Relaxed structures: amorphous Sn69Mg21In10 oxide

A learned potential made each cell by melting and quenching, and DFT then relaxed it at 0 K.

A cell of the glass, with its volume free (In4Mg8O64Sn25), relaxed in r2SCAN+rVV10:
101
Lattice="10.758 0 0 0 10.758 0 0 0 10.758" pbc="T T T"
O 1.958 1.115 0.011
O 8.915 5.328 0.04
O 6.221 4.088 0.162
O 3.39 5.036 0.165
O 7.187 9.697 0.217
O 10.546 2.811 0.271
Mg 5.482 8.74 0.343
O 7.903 1.599 0.41
Sn 10.642 6.293 0.477
O 9.883 8.093 0.775
Sn 0.656 9.466 0.787
Sn 3.295 6.865 1.043
Sn 4.536 3.623 1.176
O 3.984 10.021 1.177
Sn 7.132 5.566 1.288
O 5.164 1.674 1.402
O 1.545 7.693 1.352
Mg 8.166 8.657 1.523
Mg 1.076 2.021 1.631
O 0.809 5.118 1.718
O 8.097 3.711 2.002
O 4.894 7.666 2.009
O 0.792 0.034 2.174
O 2.881 2.959 2.159
Sn 7.105 1.763 2.26
O 5.501 4.956 2.523
O 7.734 6.998 2.558
O 3.07 5.945 2.835
O 6.483 10.622 2.957
In 4.374 10.71 3.083
O 8.987 9.277 3.211
O 8.683 1.427 3.448
O 0.53 2.348 3.502
Sn 1.134 6.056 3.506
O 9.885 5.693 3.627
O 6.059 2.542 3.809
In 9.438 3.522 3.767
Mg 10.61 0.353 3.879
Sn 4.365 7.191 3.865
Sn 2.452 2.971 4.138
O 0.522 7.905 4.062
O 3.677 9.042 4.139
Sn 9.069 7.454 4.174
O 3.57 1.229 4.527
Sn 5.929 4.415 4.472
Sn 7.796 10.379 4.529
O 1.19 4.523 4.805
O 7.883 4.686 4.906
O 4 3.954 5.066
O 2.708 6.84 5.133
O 5.41 6.227 5.202
O 1.363 10.528 5.168
O 7.586 8.43 5.324
Sn 1.963 8.679 5.323
Mg 5.228 1.891 5.488
O 9.483 10.706 5.461
O 6.324 0.272 5.748
O 1.823 2.452 6.025
O 9.558 2.921 6.103
O 9.652 7.137 6.16
Mg 3.686 5.607 6.369
O 6.289 3.332 6.528
Sn 2.482 0.705 6.567
Sn 0.563 3.773 6.691
O 3.381 9.661 6.826
Sn 8.073 4.371 6.932
Mg 9.468 1.03 6.99
O 4.265 1.534 7.258
O 1.819 5.323 7.271
Sn 8.123 8.078 7.302
O 1.259 8.281 7.283
O 7.3 6.165 7.502
In 5.501 10.365 7.515
O 9.939 4.869 7.719
Sn 0.168 6.634 7.738
O 3.92 7.065 7.717
O 0.789 0.528 7.823
O 8.715 10.1 7.953
O 4.425 4.608 8.203
O 6.379 8.589 8.168
Sn 5.567 2.872 8.443
Mg 10.665 9.514 8.509
O 1.358 3.148 8.604
Sn 3.005 8.58 8.609
O 9.632 7.769 8.72
O 9.278 1.876 8.847
O 7.465 3.718 8.788
In 5.675 6.588 8.814
O 6.415 1.039 8.855
Sn 2.588 4.64 9.116
O 4.214 10.156 9.231
Sn 0.428 1.569 9.558
O 1.09 6.076 9.605
Sn 8.091 0.162 9.726
O 1.463 9.138 9.726
O 4.109 2.647 9.94
O 4.001 7.695 10.174
O 10.156 10.59 10.264
Sn 8.645 3.327 10.468
Sn 3.914 0.752 10.648
O 6.49 6.922 10.707

A cell of the glass, with its volume free (In4Mg7O63Sn25), relaxed in r2SCAN+rVV10:
99
Lattice="10.7056 0 0 0 10.7056 0 0 0 10.7056" pbc="T T T"
O 10.297 6.386 0.093
O 8.437 3.92 0.403
O 3.551 9.87 0.448
O 1.066 8.81 0.558
Sn 7.494 10.65 0.65
O 8.945 9.274 0.806
O 6.355 1.654 0.904
Sn 5.801 6.42 0.907
O 1.08 0.745 0.98
O 0.349 3.6 1.13
O 3.767 1.961 1.349
Mg 0.985 5.588 1.443
In 8.78 7.104 1.408
Sn 1.959 2.538 1.574
O 6.158 4.411 1.708
Sn 10.613 9.969 1.735
O 4.181 6.942 1.953
In 3.027 8.691 2.047
Sn 9.38 3.603 2.127
O 2.541 4.449 2.167
O 9.657 5.539 2.586
O 6.89 7.03 2.604
O 7.017 10.135 2.579
O 9.896 8.277 2.931
O 1.735 6.927 2.958
O 8.022 2.419 3.074
O 1.424 9.496 3.235
O 10.088 0.451 3.377
Sn 3.371 5.756 3.431
Sn 6.288 3.495 3.467
O 1.975 2.064 3.596
O 5.205 1.952 3.84
O 3.95 9.788 3.772
Sn 5.721 0.085 4.029
O 10.179 3.437 4.109
In 8.375 9.152 4.1
O 5.081 4.951 4.168
Sn 1.338 0.415 4.388
Sn 0.63 7.825 4.404
Mg 9.284 5.373 4.506
Sn 6.34 6.741 4.703
O 4.342 7.224 4.737
Sn 9.126 1.796 4.825
O 7.507 4.571 4.76
Mg 1.345 3.356 4.93
O 8.289 7.13 4.997
O 6.389 8.933 5.008
O 7.699 0.325 5.061
O 2.587 4.913 5.101
O 10.632 6.293 5.55
O 10.181 9.112 5.495
Sn 3.737 8.935 5.744
O 0.17 1.251 5.814
O 2.067 7.646 5.898
O 5.011 0.16 6.023
O 2.094 10.204 6.008
Mg 4.357 4.757 6.187
O 8.494 2.694 6.52
O 5.551 3.253 6.564
O 0.789 3.874 6.705
Sn 1.537 5.755 6.711
O 6.022 5.934 6.657
Sn 7.265 4.283 6.859
Mg 9.196 7.386 6.895
Sn 6.891 9.945 6.876
O 2.958 2.367 6.987
Sn 0.195 10.09 7.182
O 9.007 0.051 7.42
O 4.907 8.704 7.379
Sn 4.743 1.663 7.519
O 3.298 5.417 7.733
O 7.641 8.351 7.652
O 8.45 5.699 7.789
O 6.621 0.877 7.987
Sn 1.297 2.552 8.124
O 10.506 8.388 8.168
Sn 8.564 1.709 8.44
O 0.632 5.847 8.484
O 0.939 0.608 8.573
Mg 6.711 6.913 8.553
O 7.46 3.466 8.794
O 3.799 0.294 8.885
O 10.153 2.931 8.857
O 2.341 8.708 8.901
Sn 4.282 9.002 9.281
O 4.992 2.52 9.444
In 9.51 4.861 9.434
Sn 3.264 4.919 9.645
Sn 0.909 7.488 9.646
O 2.217 3.243 9.829
O 5.145 7.368 9.856
Mg 1.833 10.394 10.08
O 5.154 4.951 10.231
O 8.716 1.051 10.314
O 5.953 10.058 10.255
O 7.493 6.528 10.542
Sn 6.504 3.426 10.597
Sn 4.638 0.931 10.678
O 2.273 6.269 10.671

A cell of the glass, with its volume free (In4Mg8O64Sn25), relaxed in r2SCAN+rVV10:
101
Lattice="10.8079 0 0 0 10.8079 0 0 0 10.8079" pbc="T T T"
O 2.992 9.441 0.039
O 1.013 6.497 0.095
O 8.012 1.968 0.277
O 5.774 3.959 0.301
Sn 10.032 2.036 0.442
O 0.387 3.801 0.391
O 3.968 6.689 0.705
Mg 1.433 10.473 0.706
O 10.176 0.072 0.824
O 9.392 8.179 0.881
Mg 7.39 4.811 0.959
Mg 10.166 5.588 0.989
In 6.016 1.894 1.15
Mg 2.172 2.878 1.131
Sn 4.239 4.706 1.357
Mg 4.404 8.813 1.536
O 4.129 2.478 1.898
Sn 1.893 6.737 1.916
O 1.205 9.048 2.05
O 2.395 4.808 2.184
O 8.698 5.331 2.209
O 9.786 2.401 2.418
O 7.038 3.165 2.567
Sn 10.1 8.749 2.714
O 3.614 10.377 2.717
O 1.747 1.786 2.762
O 0.058 6.699 2.75
O 5.755 8.292 2.838
O 6.429 0.529 2.887
O 5.251 5.345 2.974
O 8.757 10.331 3.079
O 3.11 7.636 3.192
Sn 8.165 1.551 3.353
Sn 3.694 1.395 3.6
Sn 7.089 9.372 3.677
Sn 0.382 2.534 3.93
O 8.637 7.907 3.852
Sn 2.284 9.384 3.937
Sn 9.166 5.936 3.995
Mg 4.843 7.029 3.968
Sn 6.153 4.034 4.18
O 10.407 4.307 4.391
O 3.976 3.199 4.457
O 0.4 9.041 4.515
O 9.8 1.287 4.683
O 7.364 5.53 4.867
O 2.516 0.389 5.007
O 7.3 2.477 5.001
O 5.031 0.96 5.434
O 6.51 9.212 5.549
O 1.392 2.937 5.646
O 3.376 8.797 5.634
O 10.15 6.368 5.794
O 4.708 6.579 5.851
O 5.554 4.069 6.151
Sn 0.248 4.597 6.343
O 2.264 5.289 6.252
Sn 3.256 3.507 6.354
In 10.543 8.316 6.413
Sn 3.859 10.538 6.479
Sn 9.578 1.022 6.628
O 9.134 9.761 6.568
Sn 6.182 2.174 6.695
O 9.58 3.092 6.792
In 6.405 5.926 6.835
Sn 3.165 7.051 6.996
O 0.548 0.475 7.129
O 7.649 0.864 7.214
O 1.48 8.081 7.374
Sn 7.278 9.551 7.366
O 4.381 2.47 7.681
O 8.188 5.431 7.765
O 5.456 10.395 7.807
O 6.882 7.711 8.123
O 1.894 3.115 8.208
O 2.982 0.113 8.279
O 10.747 4.924 8.342
O 6.999 2.963 8.509
O 3.968 8.245 8.543
Sn 8.939 3.752 8.599
O 5.173 5.525 8.586
Sn 1.316 1.213 8.755
O 2.559 6.188 8.812
O 9.761 7.902 8.898
O 9.967 1.996 9.189
Mg 5.02 3.632 9.29
Sn 8.293 6.678 9.33
O 8.001 10.15 9.27
Mg 7.311 1.167 9.42
In 1.765 8.087 9.489
Sn 1.549 4.662 9.593
O 0.67 9.895 9.62
Sn 4.432 10.199 9.597
Sn 5.167 7.107 9.826
O 5.406 1.071 10.149
Sn 9.598 9.503 10.229
O 8.885 4.906 10.311
O 3.211 3.925 10.509
O 1.519 1.458 10.718
O 6.889 6.534 10.716
O 5.558 8.935 10.66

A cell of the glass, with its volume free (In2Mg8O63Sn26), relaxed in r2SCAN+rVV10:
99
Lattice="10.6454 0 0 0 10.6454 0 0 0 10.6454" pbc="T T T"
In 3.488 10.576 0.072
O 9.021 9.92 0.162
O 7.464 1.798 0.374
O 3.881 3.618 0.374
Sn 1.987 2.991 0.688
O 7.781 7.276 0.672
O 0.058 2.218 0.993
O 2.722 6.708 0.988
O 1.225 9.365 1.032
Sn 0.839 5.954 1.142
O 6.495 9.626 1.071
Sn 4.389 5.384 1.235
O 2.426 1.193 1.47
O 6.161 4.417 1.488
O 5.031 1.361 1.649
Sn 7.976 5.392 1.707
O 5.263 7.151 1.762
Sn 0.648 0.457 1.94
Sn 8.359 9.028 1.86
O 3.869 9.546 1.879
O 9.935 5.264 2.1
Sn 6.579 2.504 2.212
O 1.737 4.276 2.22
O 8.392 3.374 2.3
Sn 2.451 8.286 2.461
Sn 5.38 10.437 2.829
Mg 10.279 3.44 2.939
O 9.651 10.381 2.858
O 7.119 0.747 3.232
O 1.337 6.79 3.21
O 9.202 7.854 3.162
O 4.036 5.567 3.39
O 7.261 5.981 3.512
O 6.588 8.822 3.558
O 0.509 1.639 3.669
Sn 5.415 7.081 3.785
O 1.677 9.779 3.76
O 5.915 3.193 4
Sn 2.131 5.121 4.206
O 3.784 8.235 4.152
O 4.42 0.524 4.555
O 0.378 4.119 4.619
Sn 0.001 10.596 4.7
O 2.995 3.36 4.827
Sn 8.211 7.66 4.844
Mg 6.847 4.66 4.973
Mg 7.416 0.428 5.088
Mg 1.34 2.543 5.312
Sn 3.155 9.802 5.342
Sn 4.709 2.635 5.494
O 6.42 6.926 5.561
O 9.547 6.535 5.739
O 10.208 9.022 5.828
O 9.216 0.825 5.863
O 1.645 0.614 5.977
O 8.245 3.808 5.99
Mg 9.939 4.651 6.162
O 1.721 5.763 6.181
O 7.605 9.256 6.165
O 6.356 1.571 6.289
O 5.441 4.383 6.32
O 2.093 8.564 6.516
Sn 0.471 7.348 6.791
O 4.513 9.501 6.889
Mg 6.281 8.105 7.22
O 3.905 1.777 7.298
O 1.199 3.034 7.309
Sn 7.7 2.626 7.446
Sn 9.118 10.017 7.373
Mg 5.403 0.39 7.589
O 4.668 7.039 7.594
Sn 1.596 1.115 7.978
O 10.353 5.544 7.951
Sn 5.526 5.345 8.107
O 7.651 0.593 8.212
Sn 1.674 4.886 8.202
O 7.317 6.43 8.173
Sn 3.282 8.318 8.212
O 9.729 8.227 8.277
O 3.624 4.44 8.425
O 10.56 0.136 8.546
O 9.303 2.86 8.505
O 1.77 6.988 8.533
O 6.224 3.437 8.723
O 2.367 10.074 8.902
O 6.707 8.985 9.077
Sn 4.366 2.693 9.155
Sn 9.017 6.453 9.266
O 5.154 0.805 9.544
O 2.485 1.953 9.611
O 4.15 8.654 10.013
Mg 0.109 9.096 9.95
Sn 7.163 0.081 10.113
O 5.277 5.982 10.08
O 1.152 4.514 10.216
O 8.491 4.898 10.42
In 9.101 2.933 10.512
O 10.423 7.175 10.585
Sn 5.895 7.844 10.578

A cell of the glass, with its volume free (In4Mg7O63Sn25), relaxed in r2SCAN+rVV10:
99
Lattice="10.8639 0 0 0 10.8639 0 0 0 10.8639" pbc="T T T"
Mg 1.173 10.039 0.01
O 10.315 9.162 0.176
In 6.232 0.42 0.327
O 5.985 8.229 0.307
O 8.818 3.502 0.434
O 2.826 4.919 0.364
O 8.67 7.06 0.413
O 5.351 2.387 0.481
Sn 9.2 1.47 0.611
O 2.92 9.058 0.73
O 8.059 10.769 1.018
O 0.833 6.688 1.156
O 5.913 5.005 1.345
In 9.809 5.374 1.253
Mg 8.774 8.899 1.353
O 1.933 0.35 1.52
O 3.274 2.945 1.779
Sn 1.271 2.179 1.919
O 3.903 6.985 1.951
O 0.347 4.04 2.13
Sn 3.749 5.004 2.112
O 5.314 0.015 2.169
O 10.288 1.257 2.32
Sn 5.662 7.738 2.434
Sn 3.313 10.069 2.496
O 7.195 2.813 2.718
In 4.915 2.012 2.925
O 8.462 5.638 2.897
Sn 1.242 7.39 2.921
O 7.407 8.567 2.897
O 10.165 8.662 2.86
Sn 6.735 4.731 3.264
O 2.434 5.587 3.64
O 2.011 9.002 3.619
O 4.752 4.046 3.664
O 3.459 0.707 3.793
O 4.717 9.022 3.834
O 8.268 0.308 3.918
O 1.55 2.564 3.919
O 5.783 6.386 3.922
Sn 10.056 10.337 3.928
O 10.806 6.326 4.024
Mg 6.506 10.209 3.965
Sn 0.669 4.409 4.107
In 8.863 7.296 4.154
Sn 8.067 2.218 4.463
O 9.772 3.332 4.652
O 6.093 1.534 4.788
Mg 4.128 5.69 4.941
O 0.461 0.163 5.149
O 7.037 4.075 5.245
Sn 2.166 1.09 5.257
O 9.29 9.015 5.388
O 6.369 9.381 5.863
O 3.493 2.373 5.96
O 7.86 6.865 5.979
O 0.984 4.354 6.068
Sn 4.449 8.881 6.058
Sn 5.392 2.768 6.247
O 3.82 7.049 6.342
O 8.709 1.74 6.385
O 3.238 10.493 6.351
Sn 10.289 3.126 6.634
O 4.456 4.567 6.569
Sn 8.001 8.743 6.903
O 1.122 1.911 7
Mg 2.497 3.6 7.114
Sn 7.451 5.239 7.129
O 9.328 4.746 7.362
O 5.555 1.108 7.541
O 6.802 3.301 7.646
Sn 7.547 1.313 7.98
Sn 4.279 5.835 8.142
O 6.143 6.535 8.065
Sn 3.818 0.267 8.246
O 4.534 9.168 8.167
O 8.036 10.296 8.167
O 2.455 4.976 8.537
O 10.145 2.621 8.612
O 8.544 7.673 8.555
O 3.165 2.207 8.686
Sn 0.955 1.559 9.052
O 1.999 10.708 9.105
O 1.091 7.8 9.222
Mg 9.446 4.266 9.321
O 7.676 5.066 9.527
O 4.956 4.288 9.551
O 3.689 6.962 9.697
Sn 10.073 7.667 9.845
O 7.516 1.785 9.942
Mg 7.165 6.957 9.917
O 10.641 5.569 10.045
Sn 1.771 6.159 10.094
O 4.606 10.775 10.124
Sn 4.291 8.755 10.191
O 10.617 0.702 10.38
Sn 3.521 3.146 10.463
Sn 6.662 3.788 10.636
O 1.54 2.636 10.698

A cell of the glass, with its volume free (In4Mg8O64Sn25), relaxed in r2SCAN+rVV10:
101
Lattice="10.9074 0 0 0 10.9074 0 0 0 10.9074" pbc="T T T"
Sn 10.307 9.577 0.177
O 10.152 0.588 0.251
O 6.803 0.806 0.254
Sn 6.954 6.507 0.369
O 2.207 0.594 0.745
O 4.269 2.748 0.802
O 8.359 3.337 0.845
O 8.928 6.082 0.868
Sn 6.316 2.9 0.96
O 0.051 3.177 0.99
O 6.055 4.887 1.136
Sn 2.122 2.684 1.245
Sn 6.586 9.776 1.222
Sn 1.308 6.745 1.306
O 2.429 4.912 1.37
O 0.786 8.799 1.402
Sn 2.878 9.704 1.441
In 8.927 1.406 1.6
In 4.239 5.88 1.586
O 3.048 7.621 1.663
O 6.712 7.818 1.873
O 8.438 10.114 1.927
Sn 9.473 4.631 2.137
O 4.88 10.087 2.127
O 6.991 1.897 2.548
O 0.152 5.9 2.689
O 1.886 2.272 3.142
O 7.967 5.332 3.277
O 9.892 0.881 3.398
O 5.007 6.093 3.448
O 2.676 10.002 3.395
O 9.846 3.631 3.833
Sn 6.78 6.907 3.884
Sn 8.965 10.05 3.94
O 4.817 3.021 4.08
Mg 4.546 9.81 4.108
O 10.667 8.919 4.166
Sn 0.216 2.199 4.317
O 8.249 8.153 4.336
Sn 6.239 1.66 4.369
O 6.935 10.662 4.358
Mg 3.148 2.147 4.667
In 0.937 5.82 4.73
Mg 5.152 4.741 4.823
O 2.268 7.412 4.81
Sn 1.544 9.397 4.929
O 5.512 8.272 5.011
Mg 8.393 4.618 5.129
O 4.624 0.676 5.188
O 1.476 3.822 5.227
O 1.396 0.701 5.272
O 7.505 2.698 5.44
O 6.726 5.672 5.549
O 9.946 6.033 5.597
O 3.747 5.409 5.941
O 3.398 9.449 5.877
O 9.003 10.065 5.971
Sn 9.608 8.027 6.068
O 10.211 1.869 6.183
Sn 3.929 7.419 6.19
In 6.917 9.511 6.308
O 0.553 8.735 6.639
O 3.009 2.247 6.756
Sn 3.934 0.251 7.025
Sn 8.494 2.227 7.133
Sn 2.483 4.314 7.095
O 7.915 7.907 7.11
Sn 1.043 1.408 7.207
O 1.309 5.936 7.214
O 8.466 4.284 7.284
Mg 7.013 6.222 7.438
O 7.191 0.726 7.518
Mg 10.375 5.059 7.469
O 5.36 7.243 7.692
O 5.342 9.924 7.822
O 2.229 10.78 7.826
O 0.751 3.4 7.851
O 10.107 7.035 8.097
O 3.023 7.852 8.102
Sn 1.089 7.755 8.348
O 3.864 4.521 8.515
O 4.499 1.189 8.895
O 0.442 1.067 9.045
O 8.932 2.239 9.09
Sn 6.322 0.368 9.258
Sn 4.642 8.285 9.276
Mg 8.043 3.971 9.433
O 9.986 4.627 9.52
O 7.61 5.965 9.451
O 0.618 9.32 9.527
Sn 4.131 3.02 9.675
Sn 10.847 2.812 9.822
O 6.214 3.098 9.816
Mg 1.945 10.814 9.756
Sn 9.606 6.57 9.94
O 6.271 9.393 10.149
O 2.118 2.903 10.155
O 0.732 6.69 10.307
O 3.428 9.494 10.366
O 8.861 8.36 10.546
O 5.062 6.899 10.678
